Relaxed structures from a DFT study of the aqueous cleavage of the Ge-Ge bond of GeH3-GeH3 (a cluster model of germanium) by F⁻; 3 further explicit waters

They can include metastable forms and fragments. Learned potentials proposed many of the starting structures.

The reactants' complex (1 F, 2 Ge, 12 H and 3 O atoms, charge -1, singlet), relaxed in B3LYP-D4 in a continuum of water:
18
pbc="F F F"
Ge -0.745 -0.407 1.669
Ge -1.828 -1.691 -0.093
F 1.643 1.19 -1.319
O 2.146 2.283 0.976
O 2.115 -1.349 -1.144
O -0.879 1.622 -1.747
H -1.508 -0.59 2.998
H -0.733 1.097 1.332
H 0.709 -0.872 1.879
H -2.142 -3.117 0.405
H -0.932 -1.807 -1.342
H -3.154 -1.024 -0.512
H 1.406 2.01 1.538
H 1.951 1.859 0.092
H 1.922 -0.371 -1.213
H 1.243 -1.76 -1.053
H -1.303 1.476 -0.889
H 0.09 1.451 -1.577

The products' complex (1 F, 2 Ge, 12 H and 3 O atoms, charge -1, singlet), relaxed in B3LYP-D4 in a continuum of water:
18
pbc="F F F"
Ge -0.555 0.881 1.146
Ge 0.516 -2.94 0.22
F -1.048 1.979 -0.98
O -0.764 -0.072 -2.54
O -0.168 0.103 2.81
O 1.002 3.527 -1.232
H -0.668 2.332 1.617
H 0.685 0.508 0.325
H -1.86 0.181 0.748
H 1.106 -2.263 -1.03
H 1.252 -2.43 1.472
H 0.691 -4.465 0.108
H -0.87 0.717 -1.936
H -0.287 -0.724 -2.006
H 0.076 -0.828 2.699
H -0.978 -2.597 0.331
H 0.211 2.922 -1.131
H 1.661 3.169 -0.62

An intermediate (1 F, 2 Ge, 12 H and 3 O atoms, charge -1, singlet), relaxed in B3LYP-D4 in a continuum of water:
18
pbc="F F F"
Ge 1.136 -1.4 0.373
Ge -0.434 -0.641 -2.744
F 1.747 -1.305 2.137
O -0.182 2.145 1.078
O -2.227 1.112 -0.446
O 0.233 0.663 3.413
H -0.36 -1.519 0.65
H 1.882 -2.662 -0.066
H 1.658 -0.057 -0.135
H 0.43 -1.563 -1.715
H -0.753 -1.887 -3.699
H 0.871 -0.197 -3.558
H 0.618 1.946 0.568
H -0.92 1.783 0.528
H -1.783 0.643 -1.202
H -2.754 1.808 -0.869
H 0.045 1.198 2.608
H 0.79 -0.066 3.077

An intermediate (1 F, 2 Ge, 12 H and 3 O atoms, charge -1, singlet), relaxed in B3LYP-D4 in a continuum of water:
18
pbc="F F F"
Ge -2.198 -1.092 -0.026
Ge 2.113 -1.211 -0.553
F -3.408 -1.833 -1.242
O 1.063 1.872 -1.5
O -0.413 2.415 0.736
O -0.682 -0.154 1.581
H -1.257 -0.448 -1.043
H -3.184 -0.192 0.718
H -1.756 -2.394 0.643
H 1.346 -2.531 -1.036
H 1.678 -1.403 0.989
H 3.52 -1.948 -0.344
H 1.45 0.975 -1.297
H 1.834 2.443 -1.646
H 0.155 2.292 -0.067
H 0.108 2.975 1.331
H 0.191 -0.567 1.424
H -0.558 0.8 1.333

A reactant or product on its own (2 Ge and 6 H atoms, singlet), relaxed in B3LYP-D4 in a continuum of water:
8
pbc="F F F"
Ge -0.333 -0.964 0.664
Ge 0.333 0.964 -0.664
H 0.904 -1.778 1.098
H -1.261 -1.89 -0.148
H -1.086 -0.516 1.933
H -0.903 1.782 -1.091
H 1.267 1.886 0.146
H 1.079 0.516 -1.937

A reactant or product on its own (1 F, 1 Ge and 3 H atoms, singlet), relaxed in B3LYP-D4 in a continuum of water:
5
pbc="F F F"
F 1.632 -0.227 -0.248
Ge -0.138 0.019 0.021
H -0.616 0.683 -1.274
H -0.201 0.922 1.256
H -0.676 -1.397 0.245
